Relaxed surfaces of RhCoTlO4 (Pmmn)

Miller indices refer to the conventional cell with roughly a = 5.7 Å, b = 12.9 Å, c = 5.2 Å. A slab's termination, or an adsorbate's site, needn't be the most stable one. Unless it was free, the lattice is the bulk crystal's, which may come from another functional.

A (010) slab (4 Co, 16 O, 4 Rh and 4 Tl atoms), relaxed in r2SCAN with the first 19 atoms held:
28
Lattice="5.16 0 0 0 5.7144 0 0 0 27.3023" pbc="T T F"
Tl 1.075 4.286 6.289
O 4.205 4.286 8.136
O 4.174 1.429 8.206
O 1.774 2.864 8.201
O 1.774 5.708 8.201
Rh 0 0 9.176
Co 2.574 1.429 9.199
Rh 0 2.857 9.176
Co 2.586 4.286 9.152
O 3.381 2.865 10.142
O 3.381 5.707 10.142
O 0.976 1.429 10.201
O 0.984 4.286 10.172
Tl 4.528 1.429 12.401
Tl 2.403 4.286 12.401
O 0.976 1.429 14.601
O 0.984 4.286 14.63
O 3.381 2.865 14.66
O 3.381 5.707 14.66
Rh 5.156 0.018 15.637
Co 2.573 1.429 15.574
Rh 5.156 2.839 15.637
Co 2.595 4.286 15.654
O 1.784 0.028 16.592
O 1.784 2.829 16.592
O 4.207 4.286 16.612
O 4.144 1.429 16.652
Tl 2.439 1.429 18.557

A (010) slab (4 Co, 16 O, 4 Rh and 4 Tl atoms), relaxed in r2SCAN with the first 19 atoms held:
28
Lattice="5.16 0 0 0 5.7144 0 0 0 27.3023" pbc="T T F"
Tl 2.483 1.429 6.243
O 1.781 0.02 8.203
O 4.164 1.429 8.161
O 1.781 2.837 8.203
O 4.191 4.286 8.185
Rh 0 0 9.176
Co 2.574 1.429 9.199
Rh 0 2.857 9.176
Co 2.586 4.286 9.152
O 3.381 2.865 10.142
O 3.381 5.707 10.142
O 0.976 1.429 10.201
O 0.984 4.286 10.172
Tl 4.528 1.429 12.401
Tl 2.403 4.286 12.401
O 0.976 1.429 14.601
O 0.984 4.286 14.63
O 3.381 2.865 14.66
O 3.381 5.707 14.66
Rh 5.155 0.033 15.619
Co 2.581 1.429 15.628
Rh 5.155 2.824 15.619
Co 2.589 4.286 15.632
O 4.157 1.429 16.635
O 1.771 2.862 16.596
O 4.232 4.286 16.633
O 1.771 5.71 16.596
Tl 1.033 4.286 18.501

A (010) slab with O added as an adsorbate (4 Co, 17 O, 4 Rh and 4 Tl atoms), relaxed in r2SCAN with the first 19 atoms held:
29
Lattice="5.16 0 0 0 5.7144 0 0 0 27.3023" pbc="T T F"
Tl 2.483 1.429 6.243
O 1.781 0.02 8.203
O 4.164 1.429 8.161
O 1.781 2.837 8.203
O 4.191 4.286 8.185
Rh 0 0 9.176
Co 2.574 1.429 9.199
Rh 0 2.857 9.176
Co 2.586 4.286 9.152
O 3.381 2.865 10.142
O 3.381 5.707 10.142
O 0.976 1.429 10.201
O 0.984 4.286 10.172
Tl 4.528 1.429 12.401
Tl 2.403 4.286 12.401
O 0.976 1.429 14.601
O 0.984 4.286 14.63
O 3.381 2.865 14.66
O 3.381 5.707 14.66
Co 2.591 1.429 15.636
Rh 0.011 2.864 15.621
Co 2.552 4.286 15.63
Rh 0.011 5.708 15.621
O 4.2 1.429 16.582
O 1.774 2.861 16.591
O 1.774 5.711 16.591
O 4.15 4.286 16.67
O 4.176 4.287 18.05
Tl 1.66 4.289 18.827

A (010) slab with O added as an adsorbate (4 Co, 17 O, 4 Rh and 4 Tl atoms, net moment 0.1 μB), relaxed in r2SCAN with the first 19 atoms held:
29
Lattice="5.16 0 0 0 5.7144 0 0 0 27.3023" pbc="T T F"
Tl 1.075 4.286 6.289
O 4.205 4.286 8.136
O 4.174 1.429 8.206
O 1.774 2.864 8.201
O 1.774 5.708 8.201
Rh 0 0 9.176
Co 2.574 1.429 9.199
Rh 0 2.857 9.176
Co 2.586 4.286 9.152
O 3.381 2.865 10.142
O 3.381 5.707 10.142
O 0.976 1.429 10.201
O 0.984 4.286 10.172
Tl 4.528 1.429 12.401
Tl 2.403 4.286 12.401
O 0.976 1.429 14.601
O 0.984 4.286 14.63
O 3.381 2.865 14.66
O 3.381 5.707 14.66
Rh 0.011 0.012 15.622
Co 2.545 1.429 15.598
Rh 0.011 2.845 15.622
Co 2.6 4.286 15.664
O 1.773 0.023 16.589
O 1.773 2.834 16.589
O 4.221 4.286 16.595
O 4.136 1.429 16.663
O 4.159 1.429 18.041
Tl 1.638 1.429 18.823

A (010) slab with Cl added as an adsorbate (1 Cl, 4 Co, 16 O, 4 Rh and 4 Tl atoms), relaxed in r2SCAN with the first 19 atoms held:
29
Lattice="5.16 0 0 0 5.7144 0 0 0 27.3023" pbc="T T F"
Tl 2.483 1.429 6.243
O 1.781 0.02 8.203
O 4.164 1.429 8.161
O 1.781 2.837 8.203
O 4.191 4.286 8.185
Rh 0 0 9.176
Co 2.574 1.429 9.199
Rh 0 2.857 9.176
Co 2.586 4.286 9.152
O 3.381 2.865 10.142
O 3.381 5.707 10.142
O 0.976 1.429 10.201
O 0.984 4.286 10.172
Tl 4.528 1.429 12.401
Tl 2.403 4.286 12.401
O 0.976 1.429 14.601
O 0.984 4.286 14.63
O 3.381 2.865 14.66
O 3.381 5.707 14.66
Co 2.585 1.429 15.634
Rh 5.159 2.869 15.644
Co 2.579 4.286 15.608
Rh 5.159 5.703 15.644
O 4.183 1.429 16.586
O 1.791 2.878 16.591
O 4.15 4.286 16.62
O 1.791 5.693 16.591
Tl 2.424 4.286 18.718
Cl 5.024 4.286 19.608

A (010) slab with Cl added as an adsorbate (1 Cl, 4 Co, 16 O, 4 Rh and 4 Tl atoms, net moment 0.3 μB), relaxed in r2SCAN with the first 19 atoms held:
29
Lattice="5.16 0 0 0 5.7144 0 0 0 27.3023" pbc="T T F"
Tl 1.075 4.286 6.289
O 4.205 4.286 8.136
O 4.174 1.429 8.206
O 1.774 2.864 8.201
O 1.774 5.708 8.201
Rh 0 0 9.176
Co 2.574 1.429 9.199
Rh 0 2.857 9.176
Co 2.586 4.286 9.152
O 3.381 2.865 10.142
O 3.381 5.707 10.142
O 0.976 1.429 10.201
O 0.984 4.286 10.172
Tl 4.528 1.429 12.401
Tl 2.403 4.286 12.401
O 0.976 1.429 14.601
O 0.984 4.286 14.63
O 3.381 2.865 14.66
O 3.381 5.707 14.66
Rh 5.157 0.023 15.644
Co 2.57 1.429 15.575
Rh 5.158 2.835 15.644
Co 2.596 4.285 15.663
O 1.791 0.038 16.587
O 4.126 1.429 16.609
O 1.791 2.819 16.588
O 4.209 4.285 16.596
Tl 2.414 1.417 18.691
Cl 5.013 1.417 19.587

A (010) slab (4 Co, 16 O, 4 Rh and 4 Tl atoms), relaxed in r2SCAN with the first 19 atoms held:
28
Lattice="5.16 0 0 0 5.7144 0 0 0 27.3023" pbc="T T F"
Tl 2.483 1.429 6.243
O 1.781 0.02 8.203
O 4.164 1.429 8.161
O 1.781 2.837 8.203
O 4.191 4.286 8.185
Rh 0 0 9.176
Co 2.574 1.429 9.199
Rh 0 2.857 9.176
Co 2.586 4.286 9.152
O 3.381 2.865 10.142
O 3.381 5.707 10.142
O 0.976 1.429 10.201
O 0.984 4.286 10.172
Tl 4.528 1.429 12.401
Tl 2.403 4.286 12.401
O 0.976 1.429 14.601
O 0.984 4.286 14.63
O 3.381 2.865 14.66
O 3.381 5.707 14.66
Rh 5.158 0.024 15.636
Co 2.584 1.429 15.625
Rh 5.158 2.833 15.636
Co 2.582 4.286 15.603
O 4.156 1.429 16.635
O 1.785 2.86 16.593
O 4.193 4.286 16.635
O 1.785 5.712 16.593
Tl 2.508 4.286 18.544
